Relaxed surfaces of Y4Al2O9 (P21/c)

Miller indices refer to the conventional cell with roughly a = 7.4 Å, b = 10.5 Å, c = 11.1 Å, beta = 108.6°. A slab's termination, or an adsorbate's site, needn't be the most stable one. Unless it was free, the lattice is the bulk crystal's, which may come from another functional.

A (20-1) slab (24 Al, 108 O and 48 Y atoms), relaxed in r2SCAN:
180
Lattice="10.4701 0 0 0 21.1191 0 0 0 26.9706" pbc="T T F"
O 1.976 5.097 7.69
O 2.883 8.244 7.928
O 2.621 11.818 7.866
O 0.343 1.034 8.023
Y 1.134 3.172 8.122
Al 1.798 6.823 8.095
O 0.263 7.652 8.065
Al 2.015 17.101 8.054
O 2.952 18.539 8.051
O 10.337 11.702 8.232
Y 1.175 13.41 8.229
O 2.453 15.461 8.151
O 0.421 17.768 8.153
Y 1.149 20.082 8.22
Y 1.345 9.874 8.255
O 2.854 2.74 9.293
O 7.801 2.537 9.435
Al 3.343 11.872 9.478
O 2.634 20.823 9.545
O 8.243 5.686 9.663
O 7.816 9.339 9.656
Y 9.329 1.039 9.792
O 2.349 6.563 9.789
Y 9.313 7.631 9.763
O 10.322 14.531 9.767
O 10.334 3.427 9.863
Al 8.612 4.02 9.939
Y 3.754 4.81 9.866
Y 3.972 8.266 9.924
Y 9.079 11.165 9.935
O 4.823 12.692 9.88
Al 8.625 14.55 9.863
Y 3.975 14.915 9.932
Y 4.212 19.106 9.851
O 10.317 19.957 9.908
Al 3.432 1.219 9.988
O 5.151 6.423 9.974
O 0.109 9.52 10.049
O 7.977 16.11 9.973
O 4.857 17.023 9.96
Y 9.569 17.725 9.954
O 5.094 0.878 10.097
O 2.826 10.286 10.055
O 7.83 13.09 10.08
O 2.297 13.211 10.073
O 7.772 0.355 11.349
Y 6.35 2.149 11.349
Al 7.091 9.254 11.275
O 8.046 18.5 11.281
Al 1.764 6.566 11.434
O 2.503 15.651 11.395
O 2.715 18.714 11.396
O 5.091 4.04 11.474
Y 6.654 5.92 11.49
O 5.37 9.088 11.522
Y 6.408 16.825 11.531
O 2.671 1.329 11.582
O 7.966 3.939 11.58
O 0.102 6.936 11.64
Y 6.217 12.652 11.594
O 10.41 1.187 11.703
O 0.041 11.832 11.735
Y 0.966 13.872 11.73
O 5.342 14.814 11.741
O 5.509 19.312 11.721
Y 1.33 20.538 11.682
Y 1.132 3.062 11.848
O 2.399 4.942 11.786
Y 1.31 9.851 11.825
O 0.213 17.403 11.756
Al 7.156 19.915 11.803
O 7.897 7.789 11.857
O 2.702 7.97 11.917
O 7.67 10.807 11.92
Al 1.932 17.211 11.882
Al 3.374 1.264 13.212
Al 8.577 3.935 13.216
O 7.724 13.287 13.213
O 5.068 1.594 13.341
O 2.844 10.442 13.299
O 2.521 13.502 13.254
O 8.011 16.303 13.315
O 10.277 3.638 13.446
O 5.175 6.426 13.362
Y 4.227 8.556 13.447
O 0.063 20.012 13.418
Y 9.137 0.713 13.51
Y 3.961 4.502 13.471
Y 9.462 7.412 13.524
Y 9.196 11.467 13.5
O 5.042 12.33 13.524
Y 3.902 15.255 13.461
O 2.527 17.194 13.516
Y 9.343 18.143 13.452
Y 4.108 18.945 13.519
O 7.762 19.893 13.455
O 10.41 9.543 13.608
O 10.303 14.375 13.63
O 5.299 17.075 13.552
O 7.756 2.467 13.717
O 8.079 5.526 13.672
O 2.776 20.784 13.655
O 2.489 2.682 13.758
Al 3.342 12.033 13.754
Al 8.609 14.704 13.759
O 2.435 5.162 15.051
Y 6.545 6.118 15.146
O 7.937 7.998 15.053
O 2.661 8.179 15.113
Y 6.367 12.906 15.123
Al 7.167 19.876 15.089
O 0.106 1.154 15.23
Y 6.201 2.097 15.241
O 5.276 4.136 15.236
O 7.634 11.027 15.184
Al 1.921 17.172 15.167
O 5.448 19.685 15.214
O 5.337 9.032 15.331
O 5.175 14.782 15.267
Y 6.565 16.55 15.289
O 0.274 17.776 15.25
Y 0.982 3.316 15.377
O 0.135 6.88 15.449
O 2.731 12.03 15.39
O 7.906 14.64 15.388
Y 1.173 20.262 15.44
Al 6.999 9.403 15.536
Y 1.419 10.048 15.481
O 10.326 11.929 15.496
O 7.738 0.317 15.575
Y 1.115 13.82 15.621
O 2.537 15.613 15.622
O 7.95 18.374 15.574
Al 1.856 6.714 15.696
O 2.811 18.587 15.69
O 7.532 2.757 16.897
O 2.595 2.878 16.89
O 8.061 5.683 16.916
O 5.344 6.448 16.922
O 10.33 15.091 16.873
Y 9.21 1.054 17.039
Y 3.844 4.804 17.036
Y 9.207 7.702 17.047
O 10.386 9.545 16.997
Al 3.377 11.949 17.031
Al 8.667 14.749 16.983
Y 4.334 19.362 17.017
O 10.092 20.064 17.011
O 2.742 20.978 16.997
Al 3.39 1.419 17.107
O 10.058 3.276 17.09
Y 8.989 11.158 17.104
O 5.099 12.542 17.108
O 5.082 17.13 17.062
Y 9.447 17.981 17.119
O 5.087 1.437 17.203
Y 4.078 8.338 17.208
O 7.584 9.406 17.181
Y 4.094 14.93 17.178
O 2.581 6.629 17.315
O 3.008 10.283 17.307
O 7.869 16.264 17.426
Al 8.578 4.096 17.493
O 2.566 13.432 17.535
O 8.089 13.228 17.677
Y 6.41 2.559 18.742
O 5.101 4.267 18.738
Y 6.58 6.094 18.716
O 7.688 0.507 18.819
Y 6.369 12.796 18.849
Y 6.384 17.005 18.75
O 5.656 19.32 18.818
O 5.498 8.316 18.905
Al 7.033 9.145 18.875
O 5.578 14.934 18.948
O 8.187 18.548 18.92
Al 7.251 19.987 18.916
O 8.118 7.725 19.042
O 7.856 4.15 19.105
O 7.211 10.872 19.28

A (11-1) slab (16 Al, 72 O and 32 Y atoms), relaxed in r2SCAN with the first 48 atoms held:
120
Lattice="11.2332 0 0 2.5167 12.5559 0 0 0 27.0478" pbc="T T F"
Y 12.121 9.855 11.335
Y 9.944 3.871 11.51
O 2.499 5.783 11.454
O 7.353 8.913 11.585
O 11.711 2.505 11.671
O 5.249 5.965 11.76
Y 9.077 7.457 11.941
O 12.315 12.043 11.926
O 4.143 0.007 12.244
Al 8.534 0.684 12.19
Al 6.752 5.223 12.265
Y 5.246 1.907 12.44
O 10.827 6.054 12.363
O 10.127 9.449 12.423
Y 8.247 10.862 12.375
O 6.893 0.218 12.53
O 3.252 3.067 12.492
Al 5.157 11.808 12.728
Y 5.586 8.232 12.78
O 1.274 0.234 13.2
O 6.235 3.853 13.215
O 7.287 6.612 13.199
Y 3.662 5.179 13.275
O 13.11 9.808 13.429
O 5.673 10.398 13.619
O 8.98 1.038 13.849
Y 1.372 2.471 13.773
O 10.031 3.797 13.832
O 3.76 7.416 13.847
Al 2.393 8.398 14.319
Y 13.198 11.974 14.268
O 9.374 7.432 14.518
O 1.781 4.583 14.556
Y 11.021 5.743 14.608
O 8.656 10.757 14.624
O 5.44 1.596 14.685
Y 10.537 9.344 14.673
Al 9.515 2.427 14.782
O 12.124 7.643 14.804
Al 7.733 6.966 14.858
Y 7.19 0.193 15.107
O 6.469 8.163 15.122
O 11.018 1.685 15.288
O 4.555 5.145 15.377
Y 6.323 3.779 15.537
O 11.43 11.293 15.463
O 2.535 1.867 15.594
Y 6.663 10.351 15.713
O 10.151 5.999 7.846
O 8.917 9.513 7.986
O 1.195 3.744 8.138
O 10.28 12.387 8.133
Y 12.367 11.537 8.267
O 6.82 3.578 8.522
Al 10.975 4.553 8.49
Y 10.469 8.011 8.625
Al 9.476 10.966 8.835
Y 8.044 5.498 8.913
O 6.245 6.881 8.935
O 5.568 10.461 8.926
O 9.504 3.69 9.03
O 10.239 0.755 9.108
Y 8.291 1.898 9.056
Al 5.315 3.222 9.213
Y 7.143 8.919 9.332
O 4.06 4.336 9.356
O 11.028 10.236 9.4
O 2.538 10.54 9.618
O 2.209 1.275 9.757
O 8.868 7.447 9.8
Y 6.316 12.445 9.904
Y 4.321 6.475 9.956
Al 4.213 10.116 9.995
O 8.225 11.166 10.045
O 5.258 1.75 10.08
Y 2.074 3.443 10.098
O 11.457 4.954 10.178
O 11.883 7.811 10.379
Y 0.442 0.511 10.811
O 4.433 8.56 10.761
O 8.071 5.145 11.127
O 4.571 11.41 11.13
O 8.56 2.075 11.176
Al 12.09 6.254 11.154
Al 4.176 1.396 15.894
O 8.196 2.505 15.921
O 7.707 5.575 15.872
O 2.979 8.796 15.918
Y 4.591 7.139 16.237
O 3.118 11.646 16.287
O 6.901 12.395 16.669
O 4.81 2.696 16.869
Y 2.959 4.207 16.95
O 11.008 5.9 16.968
O 10.558 9.04 17.002
Y 0.712 1.175 17.092
Y 12.468 7.761 17.144
Al 3.337 10.09 17.053
O 7.399 0.203 17.248
O 2.824 6.375 17.29
O 5.012 9.666 17.43
O 7.756 9.97 17.648
O 0.974 3.314 17.691
Y 11.64 11.287 17.716
Al 10.952 4.428 17.835
O 6.028 6.895 17.939
O 6.762 3.96 18.018
Y 7.976 5.752 17.992
O 10.022 0.769 18.113
Y 8.223 2.152 18.135
O 1.982 9.745 18.121
Al 9.307 9.24 18.213
Y 8.314 12.195 18.423
O 9.447 4.072 18.526
Al 5.292 3.097 18.558
Y 6.416 8.669 18.781
O 3.839 3.906 18.91
O 8.503 7.819 18.915
O 9.866 10.693 19.062
O 6.115 1.651 19.202

A (011) slab (16 Al, 72 O and 32 Y atoms), relaxed in r2SCAN with the first 54 atoms held:
120
Lattice="7.373 0 0 3.5385 14.8696 0 0 0 30.2794" pbc="T T F"
Y 6.556 1.277 11.909
O 4.653 6.465 12.172
O 10.206 13.88 12.17
O 8.436 6.555 12.281
O 6.422 13.988 12.261
O 2.82 10.106 12.497
Y 1.084 4.361 12.728
Y 2.883 7.784 12.828
Al 4.455 10.627 12.853
Y 4.691 4.308 12.99
Y 6.502 7.569 12.95
Al 8.558 10.541 12.971
O 1.294 2.142 13.141
O 4.447 1.974 13.25
O 4.991 9.12 13.537
O 8.145 9.009 13.703
O 8.415 12.068 13.804
O 4.586 12.017 13.875
O 2.817 4.834 14.129
O 6.646 4.905 14.079
O 6.618 0.926 14.227
Y 6.46 13.152 14.411
Y 10.227 13.415 14.36
Al 0.881 1.396 14.666
Al 4.983 1.278 14.752
O 4.944 14.634 15.021
O 3.083 7.502 15.085
O 8.124 14.49 15.195
O 6.263 7.358 15.259
Al 2.686 5.844 15.528
Al 6.788 5.726 15.613
Y 8.354 8.577 15.919
Y 4.747 8.84 15.868
O 8.423 6.196 16.052
O 1.023 2.217 16.2
O 4.852 2.288 16.15
O 6.621 9.975 16.404
O 2.792 9.924 16.475
O 10.436 12.983 16.576
O 6.216 12.872 16.743
O 3.222 5.149 17.029
O 6.375 4.981 17.139
Y 2.978 2.814 17.29
Al 10.023 11.451 17.309
Y 4.706 14.423 17.329
Al 6.752 11.365 17.426
Y 8.325 14.208 17.451
Y 6.585 2.762 17.552
O 8.388 11.886 17.782
O 6.605 0.567 17.999
O 4.785 8.004 18.019
O 3.016 0.657 18.107
O 8.375 8.112 18.11
Y 8.486 5.846 18.371
O 4.599 12.839 7.527
O 2.828 0.297 7.783
O 6.6 0.174 7.916
Al 6.017 13.551 8.121
Al 10.539 13.429 8.218
Y 4.748 1.324 8.543
Y 1.015 1.77 8.673
O 6.344 2.777 8.781
O 3.095 2.669 9.013
O 8.388 9.233 9.022
O 4.639 9.23 9.051
O 2.918 5.779 9.352
O 6.461 5.763 9.523
O 6.624 12.793 9.522
O 10.019 12.575 9.606
Y 6.512 10.121 9.826
Al 6.682 4.096 9.906
Al 2.709 4.161 9.87
Y 4.684 7.136 9.927
Y 8.353 7.175 9.934
O 1.016 3.755 10.033
Y 2.837 10.087 9.959
O 1.018 0.666 10.519
O 4.801 0.625 10.606
O 2.818 8.095 10.724
O 6.544 8.222 10.86
Y 8.276 13.156 11.138
O 4.901 11.109 11.219
Y 4.69 13.256 11.158
O 7.989 10.997 11.35
O 3.116 3.745 11.545
O 6.315 3.538 11.58
Y 2.944 1.451 11.702
Y 4.725 5.671 18.578
O 4.553 3.378 18.734
O 1.354 3.584 18.699
O 3.219 10.995 18.93
Y 6.518 8.736 19.121
Y 2.932 8.836 19.141
O 6.307 10.883 19.061
O 4.663 13.77 19.42
O 8.39 13.897 19.555
O 2.868 6.498 19.674
O 6.651 6.456 19.76
O 6.653 3.367 20.246
Y 8.37 11.905 20.321
Y 10.228 14.817 20.346
Al 0.987 3.027 20.373
Al 4.96 2.961 20.41
Y 6.524 14.856 20.352
Y 4.695 11.871 20.454
O 8.561 9.417 20.674
O 1.208 1.359 20.756
O 4.583 9.199 20.757
O 4.751 1.343 20.927
O 6.569 12.762 21.228
O 4.574 4.453 21.266
O 10.193 12.759 21.257
O 1.325 4.345 21.499
Y 6.654 5.353 21.606
Y 2.921 5.798 21.736
Al 8.042 8.563 22.061
Al 5.19 8.441 22.158
O 8.442 6.948 22.363
O 4.841 6.825 22.497
O 6.609 9.153 22.752

A (001) slab (8 Al, 36 O and 16 Y atoms), relaxed in r2SCAN:
60
Lattice="7.373 0 0 0 10.4701 0 0 0 25.9134" pbc="T T F"
O 2.936 2.7 7.643
O 6.587 2.739 7.912
Y 1.121 3.824 8.052
Y 4.718 3.91 8.191
O 2.927 5.425 8.283
O 6.506 5.402 8.447
O 1.03 7.581 8.868
Al 2.55 6.85 9.086
O 1.046 0.142 9.276
O 4.806 0.061 9.298
Al 6.939 6.798 9.267
Y 2.936 1.262 9.373
Y 6.602 1.306 9.587
O 1.393 2.93 9.958
O 4.428 2.898 10.075
O 3.191 7.63 10.447
O 6.407 7.648 10.641
Y 1.102 9.182 10.874
Y 4.741 9.225 11.036
O 2.903 0.024 11.481
O 6.629 2.8 11.495
Al 0.871 3.511 11.513
O 6.65 10.354 11.528
Al 5.001 3.462 11.634
O 1.003 5.249 11.726
O 4.855 5.174 11.902
Y 2.98 6.314 12.469
Y 6.586 6.473 12.643
O 1.309 7.82 12.8
O 1.397 2.644 12.952
O 4.503 7.879 12.961
O 4.591 2.585 13.114
Y 6.687 1.238 13.27
Y 2.919 1.079 13.444
O 1.044 10.409 14.012
O 4.896 0.014 14.187
Al 0.899 8.697 14.279
O 6.623 5.119 14.385
O 2.997 5.259 14.433
O 6.643 8.035 14.419
Al 5.029 8.746 14.401
Y 1.159 3.99 14.877
Y 4.797 3.947 15.039
O 6.866 2.413 15.272
O 2.709 2.395 15.467
O 1.472 8.133 15.838
O 4.507 8.165 15.956
Y 6.67 6.541 16.327
Y 2.964 6.498 16.54
Al 6.333 1.563 16.646
O 1.093 5.296 16.615
O 4.854 5.377 16.637
Al 3.349 1.615 16.827
O 4.87 2.346 17.045
O 6.766 0.167 17.466
O 2.973 0.19 17.631
Y 1.182 9.145 17.723
Y 4.779 9.06 17.862
O 6.685 7.974 18.001
O 2.964 7.935 18.27

A (001) slab (16 Al, 72 O and 32 Y atoms), relaxed in r2SCAN:
120
Lattice="10.4701 0 0 0 14.7459 0 0 0 26.2655" pbc="T T F"
O 7.787 11.766 8.174
O 3.253 7.667 8.308
O 3.122 1.084 8.362
O 7.907 7.98 8.428
O 7.974 0.671 8.461
Y 9.036 9.973 8.626
O 3.136 4.36 8.814
Y 9.102 13.465 8.825
Y 9.421 2.256 8.936
O 10.231 4.37 8.923
Y 9.37 6.448 9.016
O 10.456 11.662 9.048
Al 3.402 6.107 9.102
Al 3.487 14.374 9.137
O 0.103 0.498 9.155
Al 3.431 2.624 9.159
O 0.016 8.259 9.199
Al 3.556 9.085 9.193
O 5.122 9.754 9.296
O 5.052 13.734 9.414
O 5.116 2.482 9.62
Y 6.254 11.724 9.739
O 4.98 6.242 9.924
Y 6.489 0.728 10.024
Y 6.496 8.042 10.068
Y 6.106 4.334 10.184
O 2.483 13.653 10.349
O 7.74 2.831 10.362
O 7.757 10.145 10.43
O 7.678 5.92 10.466
O 2.34 6.317 10.497
O 2.56 9.742 10.47
O 7.647 13.292 10.526
O 2.471 2.462 10.676
Y 1.17 4.388 10.698
Y 1.053 11.728 10.886
Y 1.034 0.597 11.072
Y 1.016 8.075 11.08
O 10.251 2.524 11.293
O 10.197 6.187 11.302
O 10.242 13.473 11.5
Al 8.594 2.375 11.832
O 10.363 9.972 11.779
O 8.088 0.701 11.883
Al 8.575 6.361 11.936
O 8.108 8.059 11.935
Al 8.634 9.747 11.893
Al 8.58 13.759 11.936
O 5.23 0.702 11.982
O 5.208 8.217 11.977
O 5.289 11.7 11.984
O 5.258 4.283 12.128
Y 3.983 6.268 12.161
Y 4.031 13.564 12.251
Y 3.874 2.462 12.484
Y 3.902 9.948 12.487
O 2.432 4.651 12.731
O 2.498 11.948 12.723
O 2.518 0.395 12.838
O 2.46 7.789 12.87
O 8.01 2.826 13.395
O 7.952 10.22 13.428
O 8.038 5.965 13.534
O 7.972 13.414 13.542
Y 6.568 0.668 13.778
Y 6.596 8.154 13.782
Y 6.439 11.797 14.015
Y 6.487 4.347 14.105
O 5.212 6.332 14.137
O 5.262 2.399 14.289
O 2.362 2.556 14.33
Al 1.895 4.254 14.329
O 5.24 9.914 14.283
Al 1.89 11.602 14.33
O 5.181 13.661 14.282
Al 1.836 0.868 14.372
Al 1.877 8.241 14.433
O 2.382 9.915 14.382
O 0.107 0.644 14.486
O 0.228 11.888 14.765
O 0.273 4.429 14.963
O 0.219 8.091 14.972
Y 9.454 2.541 15.186
Y 9.436 10.018 15.193
Y 9.417 13.633 15.379
Y 9.3 6.228 15.567
O 7.999 8.154 15.589
O 2.823 12.069 15.74
O 2.713 0.47 15.836
O 7.91 0.874 15.795
O 8.131 4.299 15.769
O 2.793 4.695 15.8
O 2.73 7.784 15.904
O 7.987 11.709 15.917
Y 4.364 6.282 16.082
Y 3.975 2.574 16.198
Y 3.981 9.887 16.241
O 5.49 4.373 16.342
Y 4.216 13.638 16.527
O 5.355 8.134 16.645
O 5.418 11.628 16.852
O 5.348 0.862 16.969
Al 6.914 1.531 17.073
O 10.454 2.357 17.067
Al 7.039 7.992 17.107
O 10.367 10.118 17.11
Al 6.983 10.987 17.129
Y 1.1 4.168 17.249
Al 7.068 4.509 17.163
O 0.014 13.7 17.218
O 0.239 6.246 17.343
Y 1.049 8.36 17.33
Y 1.368 11.897 17.441
O 7.334 6.255 17.451
Y 1.434 0.642 17.64
O 2.563 2.636 17.838
O 2.496 9.944 17.804
O 7.348 9.532 17.903
O 7.217 2.949 17.957
O 2.683 13.595 18.091
